Relaxed crystal structures

ZrSnGe (P4/mmm), relaxed in r2SCAN:
{"group": "P4/mmm", "cell": {"a": 3.735, "c": 10.156}, "sites": [["Zr", "2g", 0, 0, 0.3005], ["Sn", "2h", 0.5, 0.5, 0.139], ["Ge", "2e", 0, 0.5, 0.5]]}

ZrSnGe (Fdd2), relaxed in r2SCAN:
{"group": "Fdd2", "cell": {"a": 5.518, "b": 9.536, "c": 9.334}, "sites": [["Zr", "8a", 0, 0, 0], ["Ge", "8a", 0, 0, 0.3239], ["Sn", "8a", 0, 0, 0.657]]}

ZrSnGe (Cmcm), relaxed in r2SCAN:
{"group": "Cmcm", "cell": {"a": 3.834, "b": 228.01, "c": 3.873}, "sites": [["Zr", "4c", 0, 0.8728, 0.25], ["Zr", "4c", 0, 0.3952, 0.25], ["Zr", "4c", 0, 0.9174, 0.25], ["Zr", "4c", 0, 0.4396, 0.25], ["Zr", "4c", 0, 0.9619, 0.25], ["Zr", "4c", 0, 0.4841, 0.25], ["Zr", "4c", 0, 0.0063, 0.25], ["Zr", "4c", 0, 0.5285, 0.25], ["Zr", "4c", 0, 0.0508, 0.25], ["Zr", "4c", 0, 0.573, 0.25], ["Zr", "4c", 0, 0.0952, 0.25], ["Zr", "4c", 0, 0.6174, 0.25], ["Zr", "4c", 0, 0.1391, 0.25], ["Ge", "4c", 0, 0.361, 0.25], ["Ge", "4c", 0, 0.8848, 0.25], ["Ge", "4c", 0, 0.4071, 0.25], ["Ge", "4c", 0, 0.9294, 0.25], ["Ge", "4c", 0, 0.4516, 0.25], ["Ge", "4c", 0, 0.9739, 0.25], ["Ge", "4c", 0, 0.4961, 0.25], ["Ge", "4c", 0, 0.0183, 0.25], ["Ge", "4c", 0, 0.5405, 0.25], ["Ge", "4c", 0, 0.0628, 0.25], ["Ge", "4c", 0, 0.585, 0.25], ["Ge", "4c", 0, 0.1072, 0.25], ["Ge", "4c", 0, 0.6296, 0.25], ["Sn", "4c", 0, 0.1522, 0.25], ["Sn", "4c", 0, 0.1664, 0.25], ["Sn", "4c", 0, 0.1831, 0.25], ["Sn", "4c", 0, 0.1987, 0.25], ["Sn", "4c", 0, 0.2146, 0.25], ["Sn", "4c", 0, 0.2304, 0.25], ["Sn", "4c", 0, 0.246, 0.25], ["Sn", "4c", 0, 0.2618, 0.25], ["Sn", "4c", 0, 0.2777, 0.25], ["Sn", "4c", 0, 0.2932, 0.25], ["Sn", "4c", 0, 0.3092, 0.25], ["Sn", "4c", 0, 0.3243, 0.25], ["Sn", "4c", 0, 0.3411, 0.25]]}

ZrSnGe (Cmcm), relaxed in r2SCAN:
{"group": "Cmcm", "cell": {"a": 3.888, "b": 232.729, "c": 3.924}, "sites": [["Zr", "4c", 0, 0.8762, 0.25], ["Zr", "4c", 0, 0.3979, 0.25], ["Zr", "4c", 0, 0.9195, 0.25], ["Zr", "4c", 0, 0.4412, 0.25], ["Zr", "4c", 0, 0.9628, 0.25], ["Zr", "4c", 0, 0.4844, 0.25], ["Zr", "4c", 0, 0.0061, 0.25], ["Zr", "4c", 0, 0.5277, 0.25], ["Zr", "4c", 0, 0.0493, 0.25], ["Zr", "4c", 0, 0.5709, 0.25], ["Zr", "4c", 0, 0.0925, 0.25], ["Zr", "4c", 0, 0.6141, 0.25], ["Zr", "4c", 0, 0.1352, 0.25], ["Ge", "4c", 0, 0.3646, 0.25], ["Ge", "4c", 0, 0.8879, 0.25], ["Ge", "4c", 0, 0.4096, 0.25], ["Ge", "4c", 0, 0.9312, 0.25], ["Ge", "4c", 0, 0.4529, 0.25], ["Ge", "4c", 0, 0.9745, 0.25], ["Ge", "4c", 0, 0.4961, 0.25], ["Ge", "4c", 0, 0.0178, 0.25], ["Ge", "4c", 0, 0.5394, 0.25], ["Ge", "4c", 0, 0.061, 0.25], ["Ge", "4c", 0, 0.5826, 0.25], ["Ge", "4c", 0, 0.1042, 0.25], ["Ge", "4c", 0, 0.626, 0.25], ["Sn", "4c", 0, 0.1481, 0.25], ["Sn", "4c", 0, 0.1699, 0.25], ["Sn", "4c", 0, 0.1822, 0.25], ["Sn", "4c", 0, 0.2028, 0.25], ["Sn", "4c", 0, 0.2151, 0.25], ["Sn", "4c", 0, 0.2357, 0.25], ["Sn", "4c", 0, 0.2479, 0.25], ["Sn", "4c", 0, 0.2685, 0.25], ["Sn", "4c", 0, 0.2808, 0.25], ["Sn", "4c", 0, 0.3014, 0.25], ["Sn", "4c", 0, 0.3137, 0.25], ["Sn", "4c", 0, 0.3344, 0.25], ["Sn", "4c", 0, 0.3466, 0.25]]}

ZrSnGe (Cmcm), relaxed in r2SCAN:
{"group": "Cmcm", "cell": {"a": 3.893, "b": 229.466, "c": 3.936}, "sites": [["Zr", "4c", 0, 0.8747, 0.25], ["Zr", "4c", 0, 0.3966, 0.25], ["Zr", "4c", 0, 0.9185, 0.25], ["Zr", "4c", 0, 0.4404, 0.25], ["Zr", "4c", 0, 0.9623, 0.25], ["Zr", "4c", 0, 0.4842, 0.25], ["Zr", "4c", 0, 0.0061, 0.25], ["Zr", "4c", 0, 0.528, 0.25], ["Zr", "4c", 0, 0.0499, 0.25], ["Zr", "4c", 0, 0.5718, 0.25], ["Zr", "4c", 0, 0.0937, 0.25], ["Zr", "4c", 0, 0.6156, 0.25], ["Zr", "4c", 0, 0.1378, 0.25], ["Ge", "4c", 0, 0.3643, 0.25], ["Ge", "4c", 0, 0.8866, 0.25], ["Ge", "4c", 0, 0.4084, 0.25], ["Ge", "4c", 0, 0.9304, 0.25], ["Ge", "4c", 0, 0.4523, 0.25], ["Ge", "4c", 0, 0.9742, 0.25], ["Ge", "4c", 0, 0.4961, 0.25], ["Ge", "4c", 0, 0.018, 0.25], ["Ge", "4c", 0, 0.5399, 0.25], ["Ge", "4c", 0, 0.0618, 0.25], ["Ge", "4c", 0, 0.5837, 0.25], ["Ge", "4c", 0, 0.1056, 0.25], ["Ge", "4c", 0, 0.6276, 0.25], ["Sn", "4c", 0, 0.6481, 0.25], ["Sn", "4c", 0, 0.6689, 0.25], ["Sn", "4c", 0, 0.6813, 0.25], ["Sn", "4c", 0, 0.7022, 0.25], ["Sn", "4c", 0, 0.7146, 0.25], ["Sn", "4c", 0, 0.7355, 0.25], ["Sn", "4c", 0, 0.7479, 0.25], ["Sn", "4c", 0, 0.7687, 0.25], ["Sn", "4c", 0, 0.7812, 0.25], ["Sn", "4c", 0, 0.802, 0.25], ["Sn", "4c", 0, 0.8145, 0.25], ["Sn", "4c", 0, 0.8353, 0.25], ["Sn", "4c", 0, 0.8479, 0.25]]}

ZrSnGe (Immm), relaxed in r2SCAN:
{"group": "Immm", "cell": {"a": 3.903, "b": 3.915, "c": 231.03}, "sites": [["Zr", "4i", 0, 0, 0.2594], ["Zr", "4i", 0, 0, 0.3038], ["Zr", "4i", 0, 0, 0.3473], ["Zr", "4i", 0, 0, 0.3905], ["Zr", "4i", 0, 0, 0.2059], ["Zr", "4i", 0, 0, 0.1623], ["Zr", "4i", 0, 0, 0.1184], ["Zr", "4j", 0.5, 0, 0.2277], ["Zr", "4j", 0.5, 0, 0.1841], ["Zr", "4j", 0.5, 0, 0.1405], ["Zr", "4j", 0.5, 0, 0.282], ["Zr", "4j", 0.5, 0, 0.3255], ["Zr", "4j", 0.5, 0, 0.369], ["Ge", "4j", 0.5, 0, 0.2499], ["Ge", "4i", 0, 0, 0.2375], ["Ge", "4i", 0, 0, 0.1941], ["Ge", "4i", 0, 0, 0.1505], ["Ge", "4i", 0, 0, 0.292], ["Ge", "4i", 0, 0, 0.3355], ["Ge", "4i", 0, 0, 0.3789], ["Ge", "4j", 0.5, 0, 0.2702], ["Ge", "4j", 0.5, 0, 0.3137], ["Ge", "4j", 0.5, 0, 0.3573], ["Ge", "4j", 0.5, 0, 0.2159], ["Ge", "4j", 0.5, 0, 0.1723], ["Ge", "4j", 0.5, 0, 0.1287], ["Sn", "4i", 0, 0, 0.1053], ["Sn", "4i", 0, 0, 0.093], ["Sn", "4i", 0, 0, 0.0724], ["Sn", "4i", 0, 0, 0.06], ["Sn", "4i", 0, 0, 0.0393], ["Sn", "4i", 0, 0, 0.0269], ["Sn", "4i", 0, 0, 0.0062], ["Sn", "4i", 0, 0, 0.4111], ["Sn", "4i", 0, 0, 0.4234], ["Sn", "4i", 0, 0, 0.4442], ["Sn", "4i", 0, 0, 0.4565], ["Sn", "4i", 0, 0, 0.4773], ["Sn", "4i", 0, 0, 0.4896]]}

Zr3SnGe3 (Immm), no spin, relaxed in r2SCAN:
{"group": "Immm", "cell": {"a": 3.831, "b": 3.788, "c": 40.044}, "sites": [["Ge", "4j", 0.5, 0, 0.2499], ["Zr", "4i", 0, 0, 0.3046], ["Ge", "4i", 0, 0, 0.1761], ["Ge", "4j", 0.5, 0, 0.367], ["Zr", "4j", 0.5, 0, 0.1165], ["Zr", "4j", 0.5, 0, 0.4346], ["Sn", "4j", 0.5, 0, 0.0371]]}

ZrGe (Cmcm), no spin, relaxed in r2SCAN:
{"group": "Cmcm", "cell": {"a": 3.826, "b": 10.145, "c": 3.867}, "sites": [["Zr", "4c", 0, 0.1425, 0.25], ["Ge", "4c", 0, 0.4122, 0.25]]}

ZrSnGe (P-1), relaxed in r2SCAN:
{"group": "P-1", "cell": {"a": 8.092, "b": 7.822, "c": 31.843, "alpha": 95.48, "beta": 88.22, "gamma": 118.94}, "sites": [["Zr", "2i", 0.1804, 0.224, 0.0227], ["Zr", "2i", 0.1798, 0.7226, 0.0223], ["Zr", "2i", 0.6829, 0.4903, 0.0632], ["Zr", "2i", 0.6832, 0.9898, 0.0626], ["Zr", "2i", 0.3306, 0.5822, 0.1081], ["Zr", "2i", 0.3309, 0.0839, 0.1085], ["Zr", "2i", 0.8296, 0.8485, 0.1473], ["Zr", "2i", 0.8311, 0.3503, 0.1478], ["Zr", "2i", 0.1942, 0.2931, 0.1959], ["Zr", "2i", 0.1885, 0.7956, 0.1915], ["Zr", "2i", 0.7014, 0.5746, 0.2356], ["Zr", "2i", 0.7144, 1.072, 0.23], ["Ge", "2i", 0.4553, 0.6125, 0.026], ["Ge", "2i", 0.4544, 0.1119, 0.0264], ["Ge", "2i", 0.9585, 0.8774, 0.0588], ["Ge", "2i", 0.9578, 0.3761, 0.0593], ["Ge", "2i", 0.0571, 0.1982, 0.113], ["Ge", "2i", 0.0549, 0.6964, 0.1109], ["Ge", "2i", 0.5562, 0.462, 0.1464], ["Ge", "2i", 0.5559, 0.959, 0.1441], ["Ge", "2i", 0.4626, 0.6886, 0.2018], ["Ge", "2i", 0.4705, 0.1842, 0.201], ["Ge", "2i", 0.975, 0.9467, 0.2293], ["Ge", "2i", 0.9791, 0.4572, 0.229], ["Sn", "2i", 0.6525, -0.0996, 0.3093], ["Sn", "2i", -0.0181, 0.5847, 0.3102], ["Sn", "2i", 0.2934, 0.2639, 0.2891], ["Sn", "2i", 0.3245, -0.048, 0.3266], ["Sn", "2i", 0.629, 0.5612, 0.3382], ["Sn", "2i", -0.0123, 0.2559, 0.3394], ["Sn", "2i", 0.3294, -0.0185, 0.4188], ["Sn", "2i", 0.6651, 0.6386, 0.4281], ["Sn", "2i", -0.0071, 0.3097, 0.4282], ["Sn", "2i", 0.0036, -0.0153, 0.4552], ["Sn", "2i", 0.333, 0.6589, 0.4522], ["Sn", "2i", 0.6572, 0.3063, 0.4577]]}

ZrSnGe (P21/m), relaxed in r2SCAN:
{"group": "P2_1/m", "cell": {"a": 6.95, "b": 4.086, "c": 66.1, "beta": 87.82}, "sites": [["Zr", "2e", 0.1748, 0.25, 0.0111], ["Zr", "2e", 0.668, 0.25, 0.0296], ["Zr", "2e", 0.3024, 0.75, 0.0518], ["Zr", "2e", 0.7957, 0.75, 0.0703], ["Zr", "2e", 0.1452, 0.25, 0.0925], ["Zr", "2e", 0.6384, 0.25, 0.111], ["Zr", "2e", 0.273, 0.75, 0.1332], ["Zr", "2e", 0.7665, 0.75, 0.152], ["Zr", "2e", 0.1151, 0.25, 0.1737], ["Zr", "2e", 0.607, 0.25, 0.1925], ["Zr", "2e", 0.2496, 0.75, 0.2152], ["Zr", "2e", 0.7429, 0.75, 0.235], ["Zr", "2e", 0.0931, 0.25, 0.2529], ["Ge", "2e", 0.4488, 0.75, 0.0126], ["Ge", "2e", 0.943, 0.75, 0.0281], ["Ge", "2e", 0.0273, 0.25, 0.0533], ["Ge", "2e", 0.5216, 0.25, 0.0688], ["Ge", "2e", 0.4191, 0.75, 0.094], ["Ge", "2e", 0.9135, 0.75, 0.1096], ["Ge", "2e", -0.0028, 0.25, 0.1347], ["Ge", "2e", 0.4925, 0.25, 0.1503], ["Ge", "2e", 0.3879, 0.75, 0.1756], ["Ge", "2e", 0.8828, 0.75, 0.1912], ["Ge", "2e", -0.0337, 0.25, 0.2153], ["Ge", "2e", 0.4705, 0.25, 0.2322], ["Ge", "2e", 0.3895, 0.75, 0.2586], ["Sn", "2e", 0.8774, 0.75, 0.279], ["Sn", "2e", 0.2167, 0.25, 0.2914], ["Sn", "2e", 0.4362, 0.25, 0.3257], ["Sn", "2e", 0.7063, 0.75, 0.319], ["Sn", "2e", 0.9156, 0.75, 0.3556], ["Sn", "2e", 0.1843, 0.25, 0.3598], ["Sn", "2e", 0.404, 0.25, 0.3947], ["Sn", "2e", 0.677, 0.75, 0.3918], ["Sn", "2e", 0.8891, 0.75, 0.4278], ["Sn", "2e", 0.161, 0.25, 0.4298], ["Sn", "2e", 0.3768, 0.25, 0.4652], ["Sn", "2e", 0.6498, 0.75, 0.4636], ["Sn", "2e", 0.1362, 0.25, 0.5007]]}

ZrSnGe (P21/m), relaxed in r2SCAN:
{"group": "P2_1/m", "cell": {"a": 7.63, "b": 7.721, "c": 30.428, "beta": 79.16}, "sites": [["Zr", "2e", 0.0886, 0.25, 0.0486], ["Zr", "2e", 0.5892, 0.25, 0.0479], ["Zr", "2e", 0.088, 0.75, 0.0487], ["Zr", "2e", 0.5897, 0.75, 0.0477], ["Zr", "4f", 0.2816, 0.0005, 0.1224], ["Zr", "4f", 0.7846, -0.0006, 0.1223], ["Zr", "4f", -0.0398, 0, 0.2197], ["Zr", "4f", 0.4641, 0, 0.2147], ["Ge", "4f", 0.3519, -0.0001, 0.0304], ["Ge", "4f", 0.8526, 0.0001, 0.0302], ["Ge", "2e", 0.0186, 0.25, 0.1411], ["Ge", "2e", 0.5203, 0.25, 0.1395], ["Ge", "2e", 0.0198, 0.75, 0.1412], ["Ge", "2e", 0.5202, 0.75, 0.1394], ["Ge", "2e", 0.2198, 0.25, 0.2044], ["Ge", "2e", 0.7228, 0.25, 0.206], ["Ge", "2e", 0.2176, 0.75, 0.2067], ["Ge", "2e", 0.7236, 0.75, 0.2042], ["Sn", "4f", 0.1995, 0.064, 0.2995], ["Sn", "4f", 0.6012, 0.5641, 0.2995], ["Sn", "4f", 0.6662, 0.0661, 0.3818], ["Sn", "4f", 1.0113, 0.5661, 0.3818], ["Sn", "4f", 0.1084, 0.0657, 0.4607], ["Sn", "4f", 0.4507, 0.5657, 0.4607]]}

ZrSnGe (I41/amd), relaxed in r2SCAN:
{"group": "I4_1/amd", "origin": 2, "cell": {"a": 4.002, "c": 30.879}, "sites": [["Zr", "8e", 0, 0.25, 0.0485], ["Ge", "8e", 0, 0.25, 0.5285], ["Sn", "4a", 0, 0.75, 0.125], ["Sn", "4b", 0, 0.25, 0.375]]}

ZrSnGe (C2/m), relaxed in r2SCAN:
{"group": "C2/m", "cell": {"a": 17.36, "b": 3.941, "c": 22.301, "beta": 92.59}, "sites": [["Zr", "4i", 0.0351, 0, 0.2761], ["Zr", "4i", 0.0587, 0, 0.5698], ["Zr", "4i", 0.1303, 0, 0.1295], ["Zr", "4i", 0.1505, 0, 0.4138], ["Zr", "4i", 0.2423, 0, 0.2623], ["Zr", "4i", 0.3195, 0, 0.103], ["Sn", "4i", 0.0408, 0, 0.8757], ["Sn", "4i", 0.1339, 0, 0.6967], ["Sn", "4i", 0.1858, 0, 0.0036], ["Sn", "4i", 0.2255, 0, 0.5422], ["Sn", "4i", 0.4165, 0, 0.2171], ["Sn", "4i", 0.4355, 0, 0.9603], ["Ge", "4i", 0.2544, 0, 0.8342], ["Ge", "4i", 0.321, 0, 0.381], ["Ge", "4i", 0.3385, 0, 0.6753], ["Ge", "4i", 0.3889, 0, 0.7875], ["Ge", "4i", 0.4298, 0, 0.5207], ["Ge", "4i", 0.4786, 0, 0.6341]]}

ZrSnGe (C2/m), relaxed in PBEsol:
{"group": "C2/m", "cell": {"a": 17.124, "b": 3.908, "c": 22.15, "beta": 93.14}, "sites": [["Zr", "4i", 0.0368, 0, 0.2767], ["Zr", "4i", 0.0576, 0, 0.5694], ["Zr", "4i", 0.1323, 0, 0.1294], ["Zr", "4i", 0.1501, 0, 0.4133], ["Zr", "4i", 0.2423, 0, 0.2617], ["Zr", "4i", 0.3205, 0, 0.1026], ["Sn", "4i", 0.0398, 0, 0.8782], ["Sn", "4i", 0.1329, 0, 0.6972], ["Sn", "4i", 0.1859, 0, 0.0032], ["Sn", "4i", 0.2251, 0, 0.5422], ["Sn", "4i", 0.4178, 0, 0.2163], ["Sn", "4i", 0.4347, 0, 0.9601], ["Ge", "4i", 0.2517, 0, 0.8339], ["Ge", "4i", 0.3215, 0, 0.3808], ["Ge", "4i", 0.3368, 0, 0.6753], ["Ge", "4i", 0.3903, 0, 0.7887], ["Ge", "4i", 0.4284, 0, 0.5204], ["Ge", "4i", 0.4797, 0, 0.6348]]}

ZrSnGe (Cmcm), relaxed in PBEsol:
{"group": "Cmcm", "cell": {"a": 3.866, "b": 227.474, "c": 3.898}, "sites": [["Zr", "4c", 0, 0.8744, 0.25], ["Zr", "4c", 0, 0.3965, 0.25], ["Zr", "4c", 0, 0.9184, 0.25], ["Zr", "4c", 0, 0.4403, 0.25], ["Zr", "4c", 0, 0.9623, 0.25], ["Zr", "4c", 0, 0.4842, 0.25], ["Zr", "4c", 0, 0.0062, 0.25], ["Zr", "4c", 0, 0.5281, 0.25], ["Zr", "4c", 0, 0.05, 0.25], ["Zr", "4c", 0, 0.572, 0.25], ["Zr", "4c", 0, 0.0939, 0.25], ["Zr", "4c", 0, 0.6158, 0.25], ["Zr", "4c", 0, 0.1378, 0.25], ["Ge", "4c", 0, 0.3641, 0.25], ["Ge", "4c", 0, 0.8863, 0.25], ["Ge", "4c", 0, 0.4083, 0.25], ["Ge", "4c", 0, 0.9303, 0.25], ["Ge", "4c", 0, 0.4522, 0.25], ["Ge", "4c", 0, 0.9742, 0.25], ["Ge", "4c", 0, 0.4961, 0.25], ["Ge", "4c", 0, 0.0181, 0.25], ["Ge", "4c", 0, 0.54, 0.25], ["Ge", "4c", 0, 0.0619, 0.25], ["Ge", "4c", 0, 0.5839, 0.25], ["Ge", "4c", 0, 0.1058, 0.25], ["Ge", "4c", 0, 0.6277, 0.25], ["Sn", "4c", 0, 0.8522, 0.25], ["Sn", "4c", 0, 0.8319, 0.25], ["Sn", "4c", 0, 0.8194, 0.25], ["Sn", "4c", 0, 0.7983, 0.25], ["Sn", "4c", 0, 0.7858, 0.25], ["Sn", "4c", 0, 0.7647, 0.25], ["Sn", "4c", 0, 0.7522, 0.25], ["Sn", "4c", 0, 0.731, 0.25], ["Sn", "4c", 0, 0.7185, 0.25], ["Sn", "4c", 0, 0.6974, 0.25], ["Sn", "4c", 0, 0.6849, 0.25], ["Sn", "4c", 0, 0.6639, 0.25], ["Sn", "4c", 0, 0.6513, 0.25]]}
